Relaxed structures: Pm-3m TiRe(100) on I-4 ZnIn2Te4(001)

8 cells of TiRe(100) on 2 of ZnIn2Te4(001), with [010] along [010]; the film is strained by −0.7% and −0.7% in the plane and +0.9% along its normal. The learned potential PET-MAD placed the film on the substrate, for up to three pairs of terminations. DFT then relaxed up to 6 Å on each side of the interface, with the rest of the substrate held and the rest of the film rigid, and the same atoms of each slab alone.

The interface (16 In, 32 Re, 32 Te, 32 Ti and 8 Zn atoms), relaxed in r2SCAN+rVV10:
120
Lattice="0 6.1529 0 -12.3058 0 0 0 0 48" pbc="T T F"
Te -7.556 1.841 6.673
Te -10.901 4.318 6.678
Te -1.192 1.985 6.827
Te -4.968 4.168 6.821
In -3.076 6.149 7.172
Zn -9.231 3.079 8.28
In -6.428 0.038 8.375
In -12.042 6.115 8.377
Zn -3.082 3.077 8.476
Te -4.408 1.337 10.005
Te -1.75 4.812 10.005
Te -10.449 1.47 10.08
Te -8.009 4.682 10.084
In -6.153 3.076 11.45
In 0 3.076 11.45
Te -7.782 1.31 12.908
Te -1.629 1.31 12.908
Te -10.677 4.843 12.908
Te -4.524 4.843 12.908
Zn -6.153 0 14.545
Zn 0 0 14.545
In -9.229 3.076 14.545
In -3.077 3.076 14.545
Te -10.996 1.629 16.182
Te -4.843 1.629 16.182
Te -7.463 4.524 16.182
Te -1.31 4.524 16.182
In -9.229 0 17.641
In -3.077 0 17.641
Te -7.6 1.766 19.1
Te -1.447 1.766 19.1
Te -10.859 4.387 19.1
Te -4.705 4.387 19.1
In -6.153 0 20.737
In 0 0 20.737
Zn -9.229 3.076 20.737
Zn -3.077 3.076 20.737
Te -10.54 1.447 22.374
Te -4.387 1.447 22.374
Te -7.919 4.705 22.374
Te -1.766 4.705 22.374
In -6.153 3.076 23.833
In 0 3.076 23.833
Te -7.934 1.328 25.044
Te -10.553 4.849 25.102
Te -4.518 4.702 25.65
Te -1.493 1.788 25.789
Zn -0.088 5.981 26.503
Zn -6.549 6.035 26.618
In -9.931 2.609 26.674
Te -7.997 4.222 28.16
In -4.92 4.028 28.435
Te -0.374 4.561 28.831
Te -3.072 1.294 29.018
In -10.046 1.298 29.092
Te -6.579 0.98 29.263
Re -8.458 5.426 30.577
Re -4.916 2.522 30.72
Re -8.012 2.864 30.675
Re -2.126 5.43 30.745
Re -4.607 5.696 30.69
Re -1.718 2.78 30.78
Re -11.451 2.883 30.833
Re -10.958 5.52 30.777
Ti -6.535 1.045 32.197
Ti -6.498 4.149 32.246
Ti -3.406 1.1 32.343
Ti -0.378 1.056 32.302
Ti -9.607 1.165 32.257
Ti -9.602 4.121 32.443
Ti -3.466 4.091 32.425
Ti -0.373 4.205 32.511
Re -8.032 2.601 33.823
Re -5.015 2.584 33.84
Re -8.061 5.702 33.802
Re -4.994 5.693 33.827
Re -11.159 2.601 33.884
Re -1.895 2.595 33.898
Re -11.114 5.728 33.867
Re -1.929 5.698 33.881
Ti -9.584 1.072 35.412
Ti -6.529 1.058 35.396
Ti -3.455 1.06 35.425
Ti -0.366 1.066 35.437
Ti -9.586 4.147 35.435
Ti -3.466 4.137 35.44
Ti -6.529 4.15 35.396
Ti -0.37 4.155 35.463
Re -11.136 2.607 36.977
Re -8.06 2.607 36.977
Re -4.983 2.607 36.977
Re -1.907 2.607 36.977
Re -11.136 5.684 36.977
Re -8.06 5.684 36.977
Re -4.983 5.684 36.977
Re -1.907 5.684 36.977
Ti -9.597 1.072 38.515
Ti -6.52 1.072 38.515
Ti -3.444 1.072 38.515
Ti -0.367 1.072 38.515
Ti -9.597 4.149 38.515
Ti -6.52 4.149 38.515
Ti -3.444 4.149 38.515
Ti -0.367 4.149 38.515
Re -11.136 2.607 40.157
Re -8.06 2.607 40.157
Re -4.984 2.607 40.157
Re -1.907 2.607 40.157
Re -11.136 5.683 40.157
Re -8.06 5.683 40.157
Re -4.984 5.683 40.157
Re -1.907 5.683 40.157
Ti -9.596 1.07 41.538
Ti -6.519 1.07 41.538
Ti -3.443 1.07 41.538
Ti -0.366 1.07 41.538
Ti -9.596 4.146 41.538
Ti -6.519 4.146 41.538
Ti -3.443 4.146 41.538
Ti -0.366 4.146 41.538

The strained slab of Pm-3m TiRe(100) alone (32 Re and 32 Ti atoms), relaxed in r2SCAN+rVV10:
64
Lattice="0 6.1529 0 -12.3058 0 0 0 0 24" pbc="T T F"
Re -11.336 2.37 6.665
Re -1.662 2.372 6.666
Re -7.805 2.936 6.665
Re -5.174 2.935 6.666
Re -7.814 5.448 6.666
Re -5.182 5.447 6.665
Re -11.327 6.012 6.666
Re -1.652 6.013 6.665
Ti -9.532 1.116 8.111
Ti -3.455 1.114 8.112
Ti -9.608 4.19 8.112
Ti -3.379 4.192 8.112
Ti -6.494 1.115 8.168
Ti -0.341 4.191 8.168
Ti -0.341 1.115 8.394
Ti -6.494 4.192 8.394
Re -8.055 2.646 9.71
Re -4.932 2.646 9.71
Re -11.085 2.661 9.71
Re -1.902 2.661 9.71
Re -11.085 5.723 9.71
Re -8.055 5.737 9.71
Re -4.932 5.737 9.71
Re -1.902 5.723 9.71
Ti -9.565 1.115 11.274
Ti -6.493 1.115 11.283
Ti -3.422 1.115 11.274
Ti -0.341 1.115 11.32
Ti -9.575 4.192 11.274
Ti -6.493 4.192 11.32
Ti -3.412 4.192 11.274
Ti -0.341 4.192 11.283
Re -11.108 2.654 12.832
Re -8.031 2.654 12.832
Re -4.955 2.654 12.832
Re -1.878 2.654 12.832
Re -11.108 5.731 12.832
Re -8.031 5.731 12.832
Re -4.955 5.731 12.832
Re -1.878 5.731 12.832
Ti -9.568 1.119 14.371
Ti -6.492 1.119 14.371
Ti -3.415 1.119 14.371
Ti -0.339 1.119 14.371
Ti -9.568 4.196 14.371
Ti -6.492 4.196 14.371
Ti -3.415 4.196 14.371
Ti -0.339 4.196 14.371
Re -11.108 2.654 16.012
Re -8.032 2.654 16.012
Re -4.955 2.654 16.012
Re -1.879 2.654 16.012
Re -11.108 5.73 16.012
Re -8.032 5.73 16.012
Re -4.955 5.73 16.012
Re -1.879 5.73 16.012
Ti -9.568 1.117 17.393
Ti -6.491 1.117 17.393
Ti -3.415 1.117 17.393
Ti -0.338 1.117 17.393
Ti -9.568 4.193 17.393
Ti -6.491 4.193 17.393
Ti -3.415 4.193 17.393
Ti -0.338 4.193 17.393

The interface (16 In, 32 Re, 32 Te, 32 Ti and 8 Zn atoms), relaxed in r2SCAN+rVV10:
120
Lattice="0 6.1529 0 -12.3058 0 0 0 0 48" pbc="T T F"
Te -7.556 1.841 6.5
Te -10.901 4.318 6.505
Te -4.968 4.168 6.648
Te -1.192 1.985 6.654
In -3.076 6.149 6.999
Zn -9.231 3.079 8.107
In -6.428 0.038 8.202
In -12.042 6.115 8.204
Zn -3.082 3.077 8.303
Te -4.408 1.337 9.832
Te -1.75 4.812 9.832
Te -10.449 1.47 9.907
Te -8.009 4.682 9.911
In -6.153 3.076 11.276
In 0 3.076 11.276
Te -7.782 1.31 12.735
Te -1.629 1.31 12.735
Te -10.677 4.843 12.735
Te -4.524 4.843 12.735
Zn -6.153 0 14.372
Zn 0 0 14.372
In -9.229 3.076 14.372
In -3.077 3.076 14.372
Te -10.996 1.629 16.009
Te -4.843 1.629 16.009
Te -7.463 4.524 16.009
Te -1.31 4.524 16.009
In -9.229 0 17.468
In -3.077 0 17.468
Te -7.6 1.766 18.927
Te -1.447 1.766 18.927
Te -10.859 4.387 18.927
Te -4.705 4.387 18.927
In -6.153 0 20.564
In 0 0 20.564
Zn -9.229 3.076 20.564
Zn -3.077 3.076 20.564
Te -10.54 1.447 22.201
Te -4.387 1.447 22.201
Te -7.919 4.705 22.201
Te -1.766 4.705 22.201
In -6.153 3.076 23.66
In 0 3.076 23.66
Te -10.694 4.999 24.84
Te -4.552 4.935 25.081
Te -1.562 1.317 25.203
Te -7.668 1.393 25.378
In -9.175 3.418 26.679
Zn -12.171 6.143 26.706
In -3.093 3.156 26.784
Zn -5.974 0.029 26.927
Te -10.575 1.107 28.718
Te -1.241 4.438 28.706
Te -4.257 1.305 28.79
Te -7.041 4.521 28.85
In -10.383 4.307 29.034
Ti -12.004 2.741 30.826
Ti -5.679 2.862 30.838
Ti -2.673 2.876 30.843
Ti -2.658 5.926 30.825
Ti -8.713 2.769 30.872
Ti -11.95 5.928 30.91
Ti -8.727 5.945 30.873
Ti -5.696 5.926 30.895
Re -10.335 4.343 32.203
Re -10.337 1.282 32.298
Re -7.248 1.296 32.307
Re -4.178 1.3 32.32
Re -1.136 1.284 32.3
Re -7.25 4.365 32.317
Re -4.179 4.374 32.287
Re -1.128 4.358 32.307
Ti -11.878 2.822 33.883
Ti -8.809 2.826 33.886
Ti -5.722 2.831 33.908
Ti -2.651 2.832 33.904
Ti -11.872 5.891 33.896
Ti -8.81 5.894 33.895
Ti -5.724 5.906 33.915
Ti -2.651 5.905 33.905
Re -10.347 1.285 35.444
Re -10.345 4.359 35.445
Re -7.274 1.289 35.456
Re -4.191 1.292 35.461
Re -1.111 1.289 35.456
Re -7.274 4.364 35.454
Re -4.191 4.368 35.463
Re -1.113 4.363 35.453
Ti -11.887 2.827 36.989
Ti -8.81 2.827 36.989
Ti -5.734 2.827 36.989
Ti -2.657 2.827 36.989
Ti -11.887 5.903 36.989
Ti -8.81 5.903 36.989
Ti -5.734 5.903 36.989
Ti -2.657 5.903 36.989
Re -10.349 1.288 38.555
Re -7.272 1.288 38.555
Re -4.196 1.288 38.555
Re -1.119 1.288 38.555
Re -10.349 4.365 38.555
Re -7.272 4.365 38.555
Re -4.196 4.365 38.555
Re -1.119 4.365 38.555
Ti -11.885 2.827 40.104
Ti -8.808 2.827 40.104
Ti -5.732 2.827 40.104
Ti -2.655 2.827 40.104
Ti -11.885 5.904 40.104
Ti -8.808 5.904 40.104
Ti -5.732 5.904 40.104
Ti -2.655 5.904 40.104
Re -10.344 1.29 41.502
Re -7.267 1.29 41.502
Re -4.191 1.29 41.502
Re -1.114 1.29 41.502
Re -10.344 4.367 41.502
Re -7.267 4.367 41.502
Re -4.191 4.367 41.502
Re -1.114 4.367 41.502

The strained slab of Pm-3m TiRe(100) alone (32 Re and 32 Ti atoms), relaxed in r2SCAN+rVV10:
64
Lattice="0 6.1529 0 -12.3058 0 0 0 0 24" pbc="T T F"
Ti -11.892 2.838 6.707
Ti -8.816 2.838 6.707
Ti -5.739 2.838 6.707
Ti -2.663 2.838 6.707
Ti -11.892 5.915 6.707
Ti -8.816 5.915 6.707
Ti -5.739 5.915 6.707
Ti -2.663 5.915 6.707
Re -10.356 1.299 8.084
Re -7.279 1.299 8.084
Re -4.203 1.299 8.084
Re -1.127 1.299 8.084
Re -10.356 4.376 8.084
Re -7.279 4.376 8.084
Re -4.203 4.376 8.084
Re -1.127 4.376 8.084
Ti -11.895 2.838 9.722
Ti -8.818 2.838 9.722
Ti -5.742 2.838 9.722
Ti -2.665 2.838 9.722
Ti -11.895 5.914 9.722
Ti -8.818 5.914 9.722
Ti -5.742 5.914 9.722
Ti -2.665 5.914 9.722
Re -10.356 1.299 11.267
Re -7.28 1.299 11.267
Re -4.203 1.299 11.267
Re -1.127 1.299 11.267
Re -10.356 4.375 11.267
Re -7.28 4.375 11.267
Re -4.203 4.375 11.267
Re -1.127 4.375 11.267
Ti -11.894 2.837 12.802
Ti -8.818 2.837 12.802
Ti -5.742 2.837 12.802
Ti -2.665 2.837 12.802
Ti -11.894 5.913 12.802
Ti -8.818 5.913 12.802
Ti -5.742 5.913 12.802
Ti -2.665 5.913 12.802
Re -10.356 1.299 14.368
Re -7.28 1.299 14.368
Re -4.203 1.299 14.368
Re -1.127 1.299 14.368
Re -10.356 4.375 14.368
Re -7.28 4.375 14.368
Re -4.203 4.375 14.368
Re -1.127 4.375 14.368
Ti -11.892 2.837 15.917
Ti -8.816 2.837 15.917
Ti -5.739 2.837 15.917
Ti -2.663 2.837 15.917
Ti -11.892 5.914 15.917
Ti -8.816 5.914 15.917
Ti -5.739 5.914 15.917
Ti -2.663 5.914 15.917
Re -10.351 1.3 17.315
Re -7.275 1.3 17.315
Re -4.198 1.3 17.315
Re -1.122 1.3 17.315
Re -10.351 4.377 17.315
Re -7.275 4.377 17.315
Re -4.198 4.377 17.315
Re -1.122 4.377 17.315
